Relaxed structures from a DFT study of benzotriazole adsorbed on bare RuO2(110)

They can include metastable forms and reference structures, such as a clean host or a free molecule. Learned potentials proposed many of the starting structures, and made any amorphous part.

A slab (C6H5N3O72Ru36, net moment 10.5 μB), relaxed in r2SCAN+rVV10 with the first 36 atoms held:
122
Lattice="11.253 0 0 -4.1649 10.4539 0 0 0 30" pbc="T T F"
O 0 0 5
O 8.683 1.742 5
O 6.114 3.484 5
O 3.544 5.227 5
O 0.975 6.969 5
O -1.594 8.711 5
O 2.367 0.725 6.229
Ru 4.341 0.871 6.229
Ru 9.967 0.871 6.229
O 6.316 1.017 6.229
O -0.202 2.467 6.229
Ru 1.772 2.613 6.229
Ru 7.398 2.613 6.229
O 3.747 2.759 6.229
O 8.481 4.21 6.229
Ru -0.797 4.356 6.229
Ru 4.829 4.356 6.229
O 1.177 4.501 6.229
O 5.911 5.952 6.229
Ru 2.26 6.098 6.229
Ru 7.886 6.098 6.229
O -1.392 6.244 6.229
O 3.342 7.694 6.229
Ru -0.31 7.84 6.229
Ru 5.316 7.84 6.229
O 7.29 7.986 6.229
O 0.773 9.436 6.229
Ru -2.879 9.582 6.229
Ru 2.747 9.582 6.229
O 4.721 9.728 6.229
O 0 0 7.457
O 8.683 1.742 7.457
O 6.114 3.484 7.457
O 3.544 5.227 7.457
O 0.975 6.969 7.457
O -1.594 8.711 7.457
O 4.347 0.869 8.109
O 1.775 2.616 8.103
O -0.794 4.358 8.105
O 7.887 6.102 8.105
O 5.318 7.844 8.103
O 2.744 9.587 8.11
Ru 5.629 0.003 9.342
Ru 3.067 1.737 9.335
Ru 0.491 3.485 9.327
Ru -2.08 5.23 9.338
Ru 6.601 6.973 9.328
Ru 4.023 8.719 9.335
Ru 0.002 0.003 9.411
O 1.975 0.147 9.372
O 6.713 1.602 9.386
Ru 8.692 1.747 9.408
O -0.586 1.89 9.364
O 4.142 3.341 9.379
Ru 6.116 3.494 9.408
O 8.092 3.635 9.379
O 1.574 5.078 9.373
Ru 3.546 5.229 9.412
O 5.517 5.382 9.364
O -0.998 6.825 9.387
Ru 0.978 6.966 9.413
O 2.95 7.116 9.373
O 7.679 8.569 9.373
Ru -1.598 8.713 9.413
O 0.379 8.857 9.386
O 5.115 10.311 9.379
O 4.313 0.873 10.57
O 1.788 2.604 10.572
O -0.793 4.355 10.575
O 7.884 6.101 10.577
O 5.303 7.852 10.572
O 2.76 9.559 10.571
O 0.009 0.011 11.34
O 8.758 1.779 11.325
O 6.125 3.57 11.324
O 3.55 5.239 11.34
O 0.979 6.921 11.334
O -1.642 8.696 11.334
O 6.373 1.113 12.284
Ru 1.822 2.588 12.427
Ru -0.768 4.348 12.431
Ru 7.869 6.121 12.432
Ru 5.275 7.876 12.427
O 0.722 9.369 12.442
Ru 4.451 0.815 12.497
Ru 2.653 9.665 12.498
O -0.149 2.474 12.638
O 3.774 2.712 12.628
Ru 7.438 2.671 12.574
O 8.517 4.258 12.618
O 1.202 4.464 12.628
O 5.897 6.004 12.637
O -1.413 6.212 12.597
Ru -0.338 7.799 12.603
O 7.246 7.995 12.629
O 4.669 9.733 12.641
O 2.435 0.734 12.658
Ru 9.98 0.875 12.663
Ru 4.829 4.367 12.662
Ru 2.269 6.104 12.669
O 3.328 7.758 12.656
Ru -2.878 9.593 12.669
O 8.691 1.755 13.748
O 6.134 3.508 13.737
O 11.248 0.002 13.805
O 3.545 5.222 13.805
O 0.966 6.944 13.753
O -1.617 8.69 13.751
N 5.2 0.561 14.48
N 2.13 10.271 14.451
H 3.43 2.522 15.532
N 6.985 0.025 15.573
C 5.197 1.282 15.637
H 3.769 10.137 15.609
C 4.305 2.246 16.105
C 6.365 0.956 16.349
C 4.628 2.854 17.299
C 6.689 1.564 17.559
H 3.978 3.624 17.693
C 5.796 2.516 18.012
H 7.593 1.321 18.101
H 6.007 3.031 18.941

A slab (C6H5N3O72Ru36, net moment 10.5 μB), relaxed in r2SCAN+rVV10 with the first 36 atoms held:
122
Lattice="11.253 0 0 -4.1649 10.4539 0 0 0 30" pbc="T T F"
O 0 0 5
O 8.683 1.742 5
O 6.114 3.484 5
O 3.544 5.227 5
O 0.975 6.969 5
O -1.594 8.711 5
O 2.367 0.725 6.229
Ru 4.341 0.871 6.229
Ru 9.967 0.871 6.229
O 6.316 1.017 6.229
O -0.202 2.467 6.229
Ru 1.772 2.613 6.229
Ru 7.398 2.613 6.229
O 3.747 2.759 6.229
O 8.481 4.21 6.229
Ru -0.797 4.356 6.229
Ru 4.829 4.356 6.229
O 1.177 4.501 6.229
O 5.911 5.952 6.229
Ru 2.26 6.098 6.229
Ru 7.886 6.098 6.229
O -1.392 6.244 6.229
O 3.342 7.694 6.229
Ru -0.31 7.84 6.229
Ru 5.316 7.84 6.229
O 7.29 7.986 6.229
O 0.773 9.436 6.229
Ru -2.879 9.582 6.229
Ru 2.747 9.582 6.229
O 4.721 9.728 6.229
O 0 0 7.457
O 8.683 1.742 7.457
O 6.114 3.484 7.457
O 3.544 5.227 7.457
O 0.975 6.969 7.457
O -1.594 8.711 7.457
O 4.339 0.875 8.11
O 1.777 2.612 8.109
O -0.795 4.359 8.103
O 7.889 6.1 8.105
O 5.317 7.844 8.105
O 2.749 9.586 8.103
Ru 5.618 0.007 9.335
Ru 3.059 1.745 9.343
Ru 0.498 3.479 9.335
Ru -2.078 5.227 9.328
Ru 6.603 6.972 9.338
Ru 4.031 8.715 9.328
Ru 11.25 0.001 9.412
O 1.974 0.145 9.386
O 6.71 1.599 9.379
Ru 8.685 1.745 9.412
O -0.595 1.889 9.372
O 4.143 3.344 9.386
Ru 6.122 3.489 9.408
O 8.097 3.632 9.364
O 1.572 5.083 9.379
Ru 3.546 5.236 9.408
O 5.522 5.377 9.379
O -0.996 6.82 9.373
Ru 0.976 6.971 9.412
O 2.947 7.124 9.364
O 7.685 8.567 9.386
Ru -1.592 8.708 9.413
O 0.381 8.858 9.373
O 5.109 10.311 9.374
O 4.355 0.847 10.571
O 1.743 2.615 10.57
O -0.782 4.346 10.572
O 7.89 6.097 10.575
O 5.314 7.843 10.577
O 2.733 9.594 10.572
O 8.692 1.753 11.341
O 6.188 3.521 11.325
O 3.556 5.312 11.324
O 0.98 6.981 11.34
O -1.592 8.663 11.334
O 7.041 10.438 11.334
O 3.803 2.855 12.283
O 2.317 0.657 12.441
Ru -0.748 4.33 12.427
Ru 7.915 6.09 12.431
Ru 5.299 7.863 12.432
Ru 2.705 9.617 12.426
Ru 4.248 0.952 12.497
Ru 1.881 2.557 12.497
O 6.264 1.021 12.641
O 8.534 4.216 12.638
Ru 4.868 4.413 12.575
O 1.204 4.454 12.629
O 5.947 6 12.618
O -1.368 6.206 12.628
O 3.327 7.746 12.637
O 7.27 7.953 12.597
Ru -2.908 9.541 12.603
O 4.677 9.736 12.629
Ru 9.97 0.881 12.669
O -0.135 2.476 12.659
Ru 7.41 2.617 12.663
Ru 2.259 6.109 12.662
Ru -0.301 7.846 12.669
O 0.758 9.5 12.656
O 6.121 3.496 13.748
O 3.564 5.25 13.737
O 8.678 1.744 13.805
O 0.975 6.964 13.805
O -1.605 8.686 13.754
O 7.067 10.432 13.752
N 3.725 1.557 14.45
N 2.631 2.302 14.481
H 0.862 4.26 15.539
H 5.36 1.412 15.614
N 4.412 1.758 15.576
C 2.626 3.017 15.642
C 1.735 3.979 16.113
C 3.792 2.685 16.355
C 2.055 4.579 17.312
C 4.113 3.285 17.57
H 1.405 5.347 17.709
C 3.22 4.235 18.027
H 5.014 3.036 18.113
H 3.428 4.743 18.96

A slab (C6H5N3O72Ru36, net moment 10.6 μB), relaxed in r2SCAN+rVV10 with the first 36 atoms held:
122
Lattice="11.253 0 0 -4.1649 10.4539 0 0 0 30" pbc="T T F"
O 0 0 5
O 8.683 1.742 5
O 6.114 3.484 5
O 3.544 5.227 5
O 0.975 6.969 5
O -1.594 8.711 5
O 2.367 0.725 6.229
Ru 4.341 0.871 6.229
Ru 9.967 0.871 6.229
O 6.316 1.017 6.229
O -0.202 2.467 6.229
Ru 1.772 2.613 6.229
Ru 7.398 2.613 6.229
O 3.747 2.759 6.229
O 8.481 4.21 6.229
Ru -0.797 4.356 6.229
Ru 4.829 4.356 6.229
O 1.177 4.501 6.229
O 5.911 5.952 6.229
Ru 2.26 6.098 6.229
Ru 7.886 6.098 6.229
O -1.392 6.244 6.229
O 3.342 7.694 6.229
Ru -0.31 7.84 6.229
Ru 5.316 7.84 6.229
O 7.29 7.986 6.229
O 0.773 9.436 6.229
Ru -2.879 9.582 6.229
Ru 2.747 9.582 6.229
O 4.721 9.728 6.229
O 0 0 7.457
O 8.683 1.742 7.457
O 6.114 3.484 7.457
O 3.544 5.227 7.457
O 0.975 6.969 7.457
O -1.594 8.711 7.457
O 4.342 0.872 8.102
O 1.774 2.615 8.102
O -0.794 4.356 8.101
O 7.881 6.1 8.11
O 5.32 7.837 8.111
O 2.746 9.587 8.101
Ru 5.628 0.001 9.325
Ru 3.058 1.743 9.331
Ru 0.487 3.486 9.325
Ru 9.165 5.229 9.329
Ru 6.603 6.971 9.345
Ru 4.036 8.707 9.328
Ru -0.001 0.005 9.41
O 1.975 0.147 9.381
O 6.711 1.594 9.376
Ru 8.684 1.743 9.414
O -0.597 1.893 9.369
O 4.14 3.34 9.385
Ru 6.116 3.482 9.415
O 8.09 3.628 9.373
O 1.567 5.081 9.375
Ru 3.541 5.228 9.414
O 5.518 5.373 9.388
O -0.998 6.823 9.376
Ru 0.975 6.97 9.414
O 2.947 7.116 9.373
O 7.686 8.569 9.386
Ru -1.589 8.713 9.41
O 0.385 8.857 9.37
O 5.113 10.309 9.375
O 4.343 0.871 10.573
O 1.771 2.614 10.572
O -0.805 4.36 10.567
O 7.914 6.066 10.571
O 5.278 7.858 10.57
O 2.755 9.578 10.567
O -0.005 0.053 11.329
O 8.686 1.747 11.346
O 6.12 3.451 11.337
O 3.512 5.221 11.336
O 0.978 6.972 11.345
O -1.543 8.732 11.329
O 7.319 8.015 12.303
Ru 4.351 0.87 12.425
Ru 1.766 2.622 12.424
Ru -0.818 4.37 12.422
O 5.9 5.933 12.425
Ru 2.765 9.569 12.422
Ru 7.845 6.136 12.481
Ru 5.368 7.814 12.475
O 2.384 0.754 12.634
O 6.316 0.989 12.632
O -0.199 2.499 12.632
O 3.732 2.74 12.623
Ru 4.825 4.35 12.615
O 1.15 4.492 12.631
O -1.419 6.235 12.639
O 3.37 7.712 12.647
O 0.801 9.451 12.632
Ru -2.871 9.596 12.585
O 4.72 9.699 12.649
Ru 9.961 0.875 12.67
Ru 7.407 2.618 12.673
O 8.484 4.244 12.656
Ru 2.26 6.109 12.673
Ru -0.304 7.835 12.668
O -1.607 8.707 13.745
O 8.685 1.736 13.808
O 6.117 3.493 13.758
O 3.552 5.236 13.76
O 0.97 6.966 13.808
O 7.079 10.43 13.755
N 7.26 6.746 14.486
N 6.161 7.484 14.46
H -1.516 5.831 15.536
C 7.926 7.006 15.645
N 6.099 8.196 15.585
H 5.407 8.93 15.641
C -2.101 6.534 16.114
C 7.188 7.963 16.365
C -1.663 7.047 17.315
C 7.625 8.477 17.583
H -0.708 6.727 17.71
C -2.415 7.997 18.037
H 7.06 9.219 18.13
H -2.02 8.373 18.972

A slab (C6H5N3O72Ru36, net moment 10.3 μB), relaxed in r2SCAN+rVV10 with the first 36 atoms held:
122
Lattice="11.253 0 0 -4.1649 10.4539 0 0 0 30" pbc="T T F"
O 0 0 5
O 8.683 1.742 5
O 6.114 3.484 5
O 3.544 5.227 5
O 0.975 6.969 5
O -1.594 8.711 5
O 2.367 0.725 6.229
Ru 4.341 0.871 6.229
Ru 9.967 0.871 6.229
O 6.316 1.017 6.229
O -0.202 2.467 6.229
Ru 1.772 2.613 6.229
Ru 7.398 2.613 6.229
O 3.747 2.759 6.229
O 8.481 4.21 6.229
Ru -0.797 4.356 6.229
Ru 4.829 4.356 6.229
O 1.177 4.501 6.229
O 5.911 5.952 6.229
Ru 2.26 6.098 6.229
Ru 7.886 6.098 6.229
O -1.392 6.244 6.229
O 3.342 7.694 6.229
Ru -0.31 7.84 6.229
Ru 5.316 7.84 6.229
O 7.29 7.986 6.229
O 0.773 9.436 6.229
Ru -2.879 9.582 6.229
Ru 2.747 9.582 6.229
O 4.721 9.728 6.229
O 0 0 7.457
O 8.683 1.742 7.457
O 6.114 3.484 7.457
O 3.544 5.227 7.457
O 0.975 6.969 7.457
O -1.594 8.711 7.457
O 4.344 0.868 8.107
O 1.772 2.613 8.1
O -0.799 4.355 8.1
O 7.886 6.096 8.099
O 5.315 7.838 8.103
O 2.745 9.582 8.107
Ru 3.06 1.738 9.325
Ru 0.486 3.483 9.322
Ru -2.083 5.225 9.326
Ru 6.602 6.968 9.32
Ru 4.023 8.715 9.333
Ru 1.468 10.447 9.341
O 1.973 0.144 9.376
O 6.71 1.595 9.384
Ru 8.685 1.741 9.417
O -0.594 1.887 9.378
O 4.139 3.337 9.377
Ru 6.113 3.484 9.416
O 8.088 3.629 9.383
O 1.57 5.078 9.376
Ru 3.544 5.225 9.414
O 5.518 5.372 9.377
O -1.001 6.822 9.379
Ru 0.974 6.966 9.414
O 2.948 7.113 9.379
O 7.683 8.564 9.374
Ru -1.597 8.71 9.414
O 0.379 8.854 9.383
O 5.114 10.307 9.378
Ru -4.165 10.452 9.415
O 4.332 0.87 10.565
O 1.772 2.612 10.558
O -0.798 4.355 10.567
O 7.886 6.098 10.567
O 5.318 7.841 10.556
O 2.759 9.579 10.581
O 8.697 1.743 11.343
O 6.108 3.492 11.344
O 3.544 5.22 11.343
O 0.969 6.95 11.338
O -1.612 8.707 11.34
O -4.164 10.45 11.345
Ru 4.341 0.865 12.435
Ru 1.763 2.614 12.408
Ru -0.802 4.356 12.417
Ru 7.884 6.096 12.417
Ru 5.316 7.834 12.406
O 6.313 1.005 12.534
O 0.775 9.447 12.508
Ru 2.754 9.586 12.489
O 2.37 0.747 12.602
O -0.195 2.486 12.627
Ru 7.396 2.604 12.64
O 3.719 2.744 12.613
O 8.49 4.226 12.627
O 1.161 4.483 12.631
O 5.921 5.965 12.623
O -1.408 6.227 12.629
O 3.362 7.699 12.558
Ru -0.311 7.848 12.634
O 7.276 7.965 12.632
O 4.727 9.698 12.605
Ru 9.969 0.859 12.667
Ru 4.82 4.351 12.665
Ru 2.266 6.101 12.652
Ru -2.881 9.586 12.668
O 0.01 0.005 13.797
O 8.674 1.724 13.769
O 6.093 3.455 13.779
O 3.539 5.224 13.789
O 0.977 6.98 13.766
O -1.585 8.725 13.776
H 5.094 1.539 14.446
N 2.524 9.533 14.61
C 4.747 0.676 15.024
N 2.966 8.476 15.229
C 1.401 10.012 15.25
H 2.94 1.618 15.646
C 3.602 0.774 15.797
N 2.15 8.233 16.245
C 1.115 9.12 16.29
H 2.29 7.38 16.764
C -0.88 10.278 16.784
C -0.032 9.227 17.075
H -1.801 10.387 17.34
H -0.258 8.515 17.858

A slab (C6H5N3O72Ru36, net moment 9.3 μB), relaxed in r2SCAN+rVV10 with the first 36 atoms held:
122
Lattice="11.253 0 0 -4.1649 10.4539 0 0 0 30" pbc="T T F"
O 0 0 5
O 8.683 1.742 5
O 6.114 3.484 5
O 3.544 5.227 5
O 0.975 6.969 5
O -1.594 8.711 5
O 2.367 0.725 6.229
Ru 4.341 0.871 6.229
Ru 9.967 0.871 6.229
O 6.316 1.017 6.229
O -0.202 2.467 6.229
Ru 1.772 2.613 6.229
Ru 7.398 2.613 6.229
O 3.747 2.759 6.229
O 8.481 4.21 6.229
Ru -0.797 4.356 6.229
Ru 4.829 4.356 6.229
O 1.177 4.501 6.229
O 5.911 5.952 6.229
Ru 2.26 6.098 6.229
Ru 7.886 6.098 6.229
O -1.392 6.244 6.229
O 3.342 7.694 6.229
Ru -0.31 7.84 6.229
Ru 5.316 7.84 6.229
O 7.29 7.986 6.229
O 0.773 9.436 6.229
Ru -2.879 9.582 6.229
Ru 2.747 9.582 6.229
O 4.721 9.728 6.229
O 0 0 7.457
O 8.683 1.742 7.457
O 6.114 3.484 7.457
O 3.544 5.227 7.457
O 0.975 6.969 7.457
O -1.594 8.711 7.457
O 4.347 0.874 8.101
O 1.782 2.616 8.101
O -0.791 4.365 8.102
O 7.895 6.114 8.102
O 5.318 7.851 8.101
O 2.749 9.589 8.101
Ru 5.63 0.004 9.329
Ru 3.061 1.744 9.323
Ru 0.483 3.494 9.324
Ru -2.084 5.241 9.336
Ru 6.624 6.97 9.332
Ru 4.034 8.715 9.324
Ru 0 0.01 9.409
O 1.977 0.154 9.376
O 6.709 1.603 9.386
Ru 8.683 1.753 9.413
O -0.596 1.896 9.362
O 4.144 3.342 9.381
Ru 6.118 3.494 9.416
O 8.089 3.641 9.36
O 1.577 5.087 9.394
Ru 3.555 5.232 9.413
O 5.527 5.38 9.357
O -0.996 6.83 9.393
Ru 0.981 6.978 9.415
O 2.956 7.119 9.373
O 7.689 8.574 9.394
Ru -1.589 8.72 9.426
O 0.385 8.865 9.377
O 5.113 10.316 9.387
O 4.343 0.871 10.574
O 1.771 2.608 10.56
O -0.799 4.332 10.555
O 7.856 6.075 10.572
O 5.32 7.832 10.557
O 2.743 9.581 10.576
O -0.012 0.048 11.34
O 8.678 1.78 11.339
O 6.125 3.518 11.347
O 3.601 5.249 11.342
O -1.57 8.758 11.348
O 1.026 7.01 11.352
Ru 4.355 0.888 12.424
Ru 1.786 2.631 12.412
O -1.349 6.256 12.391
Ru 5.334 7.859 12.405
Ru 2.747 9.595 12.429
Ru -0.789 4.363 12.453
O 1.195 4.49 12.524
O 7.294 8.016 12.537
O 2.388 0.75 12.647
O 6.311 1.016 12.63
O -0.175 2.496 12.62
O 3.751 2.757 12.612
O 8.497 4.256 12.616
Ru 7.943 6.137 12.576
Ru -0.282 7.823 12.596
Ru -2.906 9.625 12.583
O 4.705 9.727 12.602
Ru 9.955 0.908 12.677
Ru 7.411 2.649 12.667
Ru 4.857 4.383 12.686
O 5.964 6.007 12.73
Ru 2.294 6.089 12.667
O 3.377 7.724 12.651
O 0.773 9.462 12.685
O 11.203 0.021 13.762
O 8.672 1.764 13.804
O 6.128 3.504 13.811
O 3.553 5.212 13.815
O 1.014 6.926 13.756
O -1.735 8.615 13.91
N -0.826 4.643 14.524
C 8.547 6.434 14.619
C -2.491 7.92 14.943
H 7.783 8.408 14.965
C -1.504 5.691 15.068
N 0.23 4.331 15.241
H 7.67 6.078 15.18
N 0.247 5.202 16.243
C -0.771 6.09 16.17
C -1.804 8.207 16.255
H -1.957 9.196 16.671
H 1.03 5.181 16.876
C -0.989 7.328 16.858
H -0.465 7.561 17.777

A slab (C6H5N3O72Ru36, net moment 9.4 μB), relaxed in r2SCAN+rVV10 with the first 36 atoms held:
122
Lattice="11.253 0 0 -4.1649 10.4539 0 0 0 30" pbc="T T F"
O 0 0 5
O 8.683 1.742 5
O 6.114 3.484 5
O 3.544 5.227 5
O 0.975 6.969 5
O -1.594 8.711 5
O 2.367 0.725 6.229
Ru 4.341 0.871 6.229
Ru 9.967 0.871 6.229
O 6.316 1.017 6.229
O -0.202 2.467 6.229
Ru 1.772 2.613 6.229
Ru 7.398 2.613 6.229
O 3.747 2.759 6.229
O 8.481 4.21 6.229
Ru -0.797 4.356 6.229
Ru 4.829 4.356 6.229
O 1.177 4.501 6.229
O 5.911 5.952 6.229
Ru 2.26 6.098 6.229
Ru 7.886 6.098 6.229
O -1.392 6.244 6.229
O 3.342 7.694 6.229
Ru -0.31 7.84 6.229
Ru 5.316 7.84 6.229
O 7.29 7.986 6.229
O 0.773 9.436 6.229
Ru -2.879 9.582 6.229
Ru 2.747 9.582 6.229
O 4.721 9.728 6.229
O 0 0 7.457
O 8.683 1.742 7.457
O 6.114 3.484 7.457
O 3.544 5.227 7.457
O 0.975 6.969 7.457
O -1.594 8.711 7.457
O 4.339 0.87 8.106
O 1.773 2.612 8.105
O -0.798 4.36 8.11
O 7.89 6.101 8.11
O 5.318 7.845 8.107
O 2.749 9.58 8.107
Ru 5.627 -0.001 9.339
Ru 3.054 1.742 9.332
Ru 0.477 3.492 9.338
Ru -2.081 5.229 9.344
Ru 6.613 6.966 9.338
Ru 4.036 8.711 9.334
Ru -0.002 0.003 9.409
O 1.97 0.152 9.376
O 6.705 1.596 9.375
Ru 8.679 1.741 9.406
O -0.599 1.89 9.376
O 4.135 3.337 9.368
Ru 6.11 3.484 9.405
O 8.086 3.632 9.375
O 1.574 5.081 9.382
Ru 3.549 5.226 9.41
O 5.521 5.373 9.368
O -0.996 6.825 9.388
Ru 0.983 6.972 9.406
O 2.959 7.113 9.37
O 7.686 8.569 9.387
Ru -1.592 8.717 9.419
O 0.384 8.859 9.38
O 5.114 10.306 9.375
O 4.339 0.871 10.58
O 1.756 2.623 10.577
O -0.784 4.334 10.573
O 7.86 6.103 10.571
O 5.334 7.833 10.582
O 2.749 9.58 10.582
O 11.233 0.017 11.345
O 8.655 1.704 11.323
O 6.071 3.462 11.325
O 3.569 5.223 11.335
O 1.057 6.997 11.329
O -1.571 8.783 11.332
O -1.322 6.334 12.298
Ru 4.321 0.886 12.435
Ru 1.727 2.65 12.434
O 8.434 4.15 12.411
Ru 5.376 7.817 12.442
Ru 2.774 9.568 12.438
Ru -0.889 4.43 12.511
Ru 7.997 6.045 12.503
O 2.342 0.764 12.609
O 6.285 0.976 12.621
Ru 7.362 2.576 12.623
O 3.704 2.757 12.628
O 1.125 4.507 12.641
O 3.407 7.695 12.636
Ru -0.239 7.87 12.553
O 7.341 7.948 12.615
O 0.799 9.469 12.615
Ru -2.907 9.613 12.592
O 4.736 9.695 12.624
Ru 9.946 0.896 12.669
O -0.235 2.543 12.656
Ru 4.842 4.359 12.668
O 5.996 5.959 12.66
Ru 2.29 6.087 12.67
O 11.214 0.03 13.749
O 1.022 6.969 13.731
O 8.634 1.737 13.772
O 6.106 3.458 13.772
O 3.565 5.214 13.803
O -1.562 8.747 13.864
N -1.428 4.943 14.468
N 8.729 5.754 14.466
H -1.928 8.221 14.594
N 8.578 6.413 15.583
H 0.927 3.848 15.681
C -0.85 5.092 15.681
C 0.306 4.54 16.235
C -1.65 6.017 16.391
C 0.624 4.941 17.515
C -1.32 6.405 17.695
H 1.517 4.549 17.985
C -0.179 5.855 18.236
H -1.936 7.107 18.241
H 0.121 6.129 19.24

A slab (C6H5N3O72Ru36, net moment 3.6 μB), relaxed in rev-vdW-DF2 with the first 36 atoms held:
122
Lattice="11.316 0 0 -4.1882 10.5124 0 0 0 30.168" pbc="T T F"
O 0 0 5.028
O 8.732 1.752 5.028
O 6.148 3.503 5.028
O 3.564 5.256 5.028
O 0.981 7.008 5.028
O -1.603 8.76 5.028
O 2.38 0.729 6.264
Ru 4.365 0.876 6.264
Ru 10.023 0.876 6.264
O 6.351 1.023 6.264
O -0.203 2.481 6.264
Ru 1.782 2.628 6.264
Ru 7.439 2.628 6.264
O 3.768 2.775 6.264
O 8.528 4.234 6.264
Ru -0.802 4.38 6.264
Ru 4.856 4.38 6.264
O 1.184 4.526 6.264
O 5.944 5.985 6.264
Ru 2.273 6.132 6.264
Ru 7.93 6.132 6.264
O -1.4 6.279 6.264
O 3.361 7.737 6.264
Ru -0.312 7.884 6.264
Ru 5.346 7.884 6.264
O 7.331 8.031 6.264
O 0.777 9.489 6.264
Ru -2.895 9.636 6.264
Ru 2.762 9.636 6.264
O 4.747 9.783 6.264
O 0 0 7.499
O 8.732 1.752 7.499
O 6.148 3.503 7.499
O 3.564 5.256 7.499
O 0.981 7.008 7.499
O -1.603 8.76 7.499
O 4.364 0.879 8.164
O 1.787 2.627 8.165
O -0.802 4.385 8.158
O 7.933 6.134 8.159
O 5.348 7.886 8.159
O 2.768 9.635 8.158
Ru 5.658 0.001 9.374
O 1.982 0.14 9.432
O 6.754 1.612 9.428
Ru 3.076 1.755 9.384
O -0.603 1.893 9.424
O 4.17 3.367 9.432
Ru 0.493 3.503 9.376
Ru 6.155 3.505 9.447
O 8.136 3.643 9.42
O 1.585 5.118 9.429
Ru -2.092 5.258 9.374
O 5.547 5.397 9.426
O -0.997 6.868 9.427
Ru 6.64 7.01 9.379
O 2.96 7.152 9.421
O 7.734 8.623 9.434
Ru 4.057 8.761 9.374
O 0.379 8.9 9.423
O 5.146 10.375 9.427
Ru -0.002 0.001 9.452
Ru 8.735 1.753 9.46
Ru 3.565 5.262 9.452
Ru 0.982 7.01 9.457
Ru -1.601 8.758 9.454
O 4.394 0.847 10.606
O 1.747 2.642 10.609
O -0.792 4.375 10.604
O 7.933 6.134 10.605
O 5.348 7.884 10.606
O 2.758 9.643 10.602
O 8.745 1.757 11.398
O 6.203 3.524 11.372
O 3.564 5.315 11.378
O 0.985 7.017 11.395
O -1.594 8.73 11.383
O 7.096 10.51 11.381
O 3.804 2.831 12.341
O 2.357 0.7 12.46
Ru 4.312 0.926 12.53
Ru 1.853 2.598 12.537
Ru -0.773 4.37 12.488
Ru 7.949 6.133 12.48
Ru 5.343 7.897 12.483
Ru 2.746 9.658 12.485
O 8.569 4.254 12.642
Ru 4.884 4.404 12.639
O 5.973 6.019 12.629
O -1.391 6.246 12.637
O 3.366 7.784 12.643
O 7.318 8.009 12.627
O 4.717 9.775 12.637
Ru 10.04 0.887 12.707
O 6.315 1.013 12.664
O -0.15 2.507 12.686
Ru 7.432 2.64 12.699
O 1.19 4.487 12.662
Ru 2.277 6.134 12.698
Ru -0.301 7.897 12.708
O 0.787 9.541 12.681
Ru -2.905 9.626 12.662
O 8.726 1.752 13.788
O 6.121 3.496 13.817
O 3.583 5.242 13.77
O 0.98 7.002 13.812
O -1.611 8.767 13.786
O -4.179 10.503 13.798
N 3.735 1.53 14.488
N 2.636 2.285 14.525
N 4.408 1.697 15.636
H 0.847 4.217 15.631
H 5.358 1.334 15.684
C 2.62 2.965 15.714
C 1.72 3.916 16.209
C 3.779 2.606 16.438
C 2.024 4.475 17.438
C 4.084 3.166 17.681
H 1.361 5.233 17.857
H 4.983 2.894 18.233
C 3.182 4.105 18.161
H 3.376 4.582 19.122
